Relaxed structures: P63mc ZnS(10-10) [4H polytype] on Pmn21 Cu2ZnSiS4(010)

2 cells of ZnS(10-10) on 2 of Cu2ZnSiS4(010), with [1-210] along [100]; the film is strained by −1.8% and −4.1% in the plane and +2.6% along its normal. The learned potential PET-MAD placed the film on the substrate, for up to three pairs of terminations. DFT then relaxed up to 6 Å on each side of the interface, with the rest of the substrate held and the rest of the film rigid, and the same atoms of each slab alone.

The interface (24 Cu, 96 S, 12 Si and 60 Zn atoms), relaxed in r2SCAN+rVV10:
192
Lattice="0 7.283 0 -12.1971 0 0 0 0 51.84" pbc="T T F"
S -11.485 1.728 6.532
S -5.386 1.728 6.532
S -11.483 5.562 6.53
S -5.385 5.562 6.53
Cu -9.411 1.819 7.221
Cu -3.312 1.819 7.221
Cu -9.411 5.462 7.224
Cu -3.313 5.462 7.224
Si -12.122 0.003 7.615
S -8.183 0 7.551
Si -6.023 0.003 7.615
S -2.085 0 7.551
Zn -12.063 3.647 7.754
Zn -5.965 3.647 7.754
S -8.345 3.641 7.893
S -2.246 3.641 7.893
S -11.442 0.004 9.665
Zn -9.102 0.002 9.711
S -5.343 0.004 9.665
Zn -3.004 0.002 9.711
S -11.239 3.643 9.935
Si -9.099 3.643 9.893
S -5.14 3.643 9.935
Si -3.001 3.643 9.893
Cu -6.104 1.79 10.85
Cu -0.006 1.79 10.85
Cu -6.105 5.499 10.848
Cu -0.006 5.499 10.848
S -8.369 1.901 10.912
S -2.27 1.901 10.912
S -8.369 5.387 10.911
S -2.27 5.387 10.911
S -11.426 1.729 13.01
S -5.328 1.729 13.01
S -11.426 5.554 13.01
S -5.328 5.554 13.01
Cu -9.166 1.84 13.054
Cu -3.067 1.84 13.054
Cu -9.166 5.443 13.054
Cu -3.067 5.443 13.054
S -8.194 0 13.993
S -2.095 0 13.993
Si -12.152 0 14.056
Si -6.053 0 14.056
Zn -12.16 3.642 14.175
S -8.395 3.642 14.224
Zn -6.061 3.642 14.175
S -2.297 3.642 14.224
S -11.445 0 16.07
Zn -9.11 0 16.119
S -5.346 0 16.07
Zn -3.012 0 16.119
Si -9.103 3.642 16.238
Si -3.004 3.642 16.238
S -11.243 3.642 16.301
S -5.144 3.642 16.301
Cu -6.117 1.802 17.24
Cu -0.018 1.802 17.24
Cu -6.117 5.481 17.24
Cu -0.018 5.481 17.24
S -8.377 1.912 17.284
S -2.279 1.912 17.284
S -8.377 5.37 17.284
S -2.279 5.37 17.284
S -11.419 1.739 19.392
S -5.319 1.727 19.385
Cu -9.156 1.84 19.444
Cu -3.064 1.844 19.441
Cu -9.155 5.444 19.444
Cu -3.064 5.44 19.441
S -11.419 5.545 19.392
S -5.319 5.557 19.385
Si -12.138 0.001 20.428
S -8.19 0 20.37
Si -6.055 0 20.441
S -2.09 0 20.376
Zn -6.078 3.642 20.523
Zn -12.119 3.642 20.598
S -8.396 3.642 20.604
S -2.275 3.642 20.616
S -11.355 0.001 22.427
S -5.389 0.001 22.473
Zn -3.096 0.001 22.455
Zn -8.942 0.001 22.568
S -5.166 3.642 22.648
Si -3.06 3.642 22.596
S -11.195 3.643 22.746
Si -8.997 3.642 22.674
Cu -0.153 1.827 23.139
Cu -0.153 5.459 23.139
Cu -6.16 1.829 23.656
S -8.416 1.916 23.745
S -2.283 1.896 23.653
S -8.416 5.369 23.745
S -2.283 5.389 23.653
Cu -6.16 5.455 23.656
S -5.363 1.806 25.786
S -5.364 5.478 25.786
Zn -3.145 1.846 25.917
Zn -3.146 5.438 25.917
S -8.453 0.002 26.877
Zn -6.197 0 26.944
S -2.23 0.001 26.946
S -8.455 3.643 26.907
Zn -6.203 3.642 26.902
S -2.233 3.642 27.014
Zn -0.08 3.638 27.535
Zn -0.093 7.28 27.532
Zn -8.842 1.817 28.137
Zn -8.841 5.47 28.137
S -11.27 1.813 28.268
S -11.27 5.463 28.268
S -5.316 3.642 29.136
S -5.308 0.001 29.15
Zn -3.042 0.003 29.206
Zn -3.055 3.644 29.246
Zn -12.115 1.814 30.45
S -8.296 1.828 30.401
Zn -6.003 1.826 30.372
S -2.214 1.817 30.375
Zn -12.115 5.456 30.45
S -8.296 5.473 30.401
Zn -6.003 5.459 30.372
S -2.214 5.471 30.375
Zn -9.042 0.011 31.559
S -11.34 3.635 31.584
Zn -9.042 3.653 31.559
S -11.34 7.276 31.584
S -5.242 1.814 32.571
Zn -2.944 1.83 32.597
S -5.242 5.456 32.571
Zn -2.944 5.471 32.597
S -8.29 0.011 33.752
S -2.191 0.009 33.778
Zn -12.091 3.632 33.772
Zn -5.993 3.633 33.755
S -8.29 3.652 33.752
S -2.191 3.65 33.778
Zn -12.091 7.273 33.772
Zn -5.993 7.274 33.755
Zn -9.042 1.832 34.933
Zn -9.042 5.473 34.933
S -11.34 1.814 34.957
S -11.34 5.455 34.957
S -5.242 3.635 35.944
S -5.242 7.276 35.944
Zn -2.944 0.009 35.97
Zn -2.944 3.65 35.97
Zn -12.091 1.811 37.146
S -8.29 1.831 37.126
Zn -5.993 1.812 37.129
Zn -12.091 5.453 37.146
S -8.29 5.473 37.126
Zn -5.993 5.453 37.129
S -2.191 1.829 37.151
S -2.191 5.471 37.151
Zn -9.042 0.011 38.306
S -11.34 3.635 38.331
Zn -9.042 3.653 38.306
S -11.34 7.276 38.331
S -5.242 1.814 39.317
Zn -2.944 1.83 39.344
S -5.242 5.456 39.317
Zn -2.944 5.471 39.344
Zn -6.029 3.635 40.428
Zn -6.029 7.277 40.428
S -8.32 0.002 40.52
S -2.195 0.007 40.504
Zn -12.09 3.64 40.541
S -8.32 3.644 40.52
S -2.195 3.648 40.504
Zn -12.09 7.281 40.541
Zn -9.181 1.823 41.632
Zn -9.181 5.465 41.632
S -11.441 1.819 41.812
S -11.441 5.461 41.812
S -5.168 3.64 42.599
S -5.168 7.281 42.599
Zn -2.715 3.638 42.768
Zn -2.715 7.28 42.768
Zn -6.191 1.819 43.289
Zn -6.191 5.461 43.289
S -8.325 1.822 43.906
S -8.325 5.463 43.906
S -2.382 1.817 44.019
S -2.382 5.459 44.019
Zn -0.126 1.815 44.146
Zn -0.126 5.456 44.146
Zn -9.516 0.002 44.542
Zn -9.516 3.643 44.542
S -11.518 3.635 45.301
S -11.518 7.277 45.301

The strained slab of P63mc ZnS(10-10) [4H polytype] alone (48 S and 48 Zn atoms), relaxed in r2SCAN+rVV10:
96
Lattice="0 7.283 0 -12.1971 0 0 0 0 33.6" pbc="T T F"
S -5.414 1.821 6.927
S -5.414 5.462 6.926
Zn -3.419 1.824 7.714
Zn -3.418 5.465 7.714
Zn -6.221 0 8.08
Zn -6.222 3.642 8.08
S -8.475 0.003 8.223
S -8.475 3.644 8.223
S -2.229 0.003 8.35
S -2.229 3.644 8.35
Zn -0.089 0 8.946
Zn -0.089 3.641 8.946
Zn -8.806 1.824 9.479
Zn -8.806 5.465 9.479
S -11.262 1.82 9.64
S -11.262 5.462 9.64
S -5.332 0.002 10.432
S -5.332 3.644 10.432
Zn -3.082 0.005 10.631
Zn -3.082 3.646 10.631
Zn -5.989 1.823 11.697
S -2.213 1.825 11.736
Zn -5.99 5.465 11.697
S -2.213 5.467 11.736
Zn -12.111 1.817 11.81
S -8.289 1.833 11.751
Zn -12.111 5.459 11.811
S -8.289 5.474 11.751
Zn -9.04 0.014 12.909
S -11.338 3.638 12.934
Zn -9.04 3.656 12.909
S -11.338 7.279 12.934
S -5.239 1.817 13.921
Zn -2.942 1.833 13.947
S -5.239 5.459 13.921
Zn -2.942 5.474 13.947
S -8.287 0.014 15.102
S -2.188 0.012 15.128
Zn -12.089 3.635 15.122
Zn -5.99 3.636 15.105
S -8.287 3.655 15.102
S -2.188 3.653 15.128
Zn -12.089 7.276 15.122
Zn -5.99 7.277 15.105
S -11.338 1.817 16.307
Zn -9.04 1.835 16.283
S -11.338 5.458 16.307
Zn -9.04 5.476 16.283
Zn -2.942 0.012 17.32
S -5.239 3.638 17.294
Zn -2.942 3.653 17.32
S -5.239 7.28 17.294
Zn -12.089 1.814 18.496
S -8.287 1.834 18.476
Zn -5.99 1.815 18.479
S -2.188 1.833 18.501
Zn -12.089 5.456 18.496
S -8.287 5.476 18.476
Zn -5.99 5.456 18.479
S -2.188 5.474 18.501
Zn -9.04 0.014 19.656
S -11.338 3.638 19.681
Zn -9.04 3.656 19.656
S -11.338 7.279 19.681
S -5.239 1.817 20.667
Zn -2.942 1.833 20.694
S -5.239 5.459 20.667
Zn -2.942 5.474 20.694
Zn -6.026 3.639 21.778
Zn -6.026 7.28 21.778
Zn -12.087 0.002 21.891
S -8.317 0.005 21.87
S -2.192 0.01 21.854
Zn -12.087 3.643 21.891
S -8.317 3.647 21.87
S -2.192 3.651 21.854
Zn -9.179 1.826 22.982
Zn -9.179 5.468 22.982
S -11.438 1.822 23.162
S -11.438 5.464 23.162
S -5.166 0.002 23.949
S -5.166 3.643 23.949
Zn -2.713 0 24.118
Zn -2.713 3.641 24.118
Zn -6.189 1.822 24.639
Zn -6.189 5.464 24.639
S -8.323 1.825 25.256
S -8.323 5.467 25.256
S -2.38 1.82 25.369
S -2.38 5.462 25.369
Zn -0.124 1.818 25.496
Zn -0.124 5.459 25.496
Zn -9.514 0.005 25.892
Zn -9.514 3.647 25.892
S -11.516 3.638 26.651
S -11.516 7.28 26.651
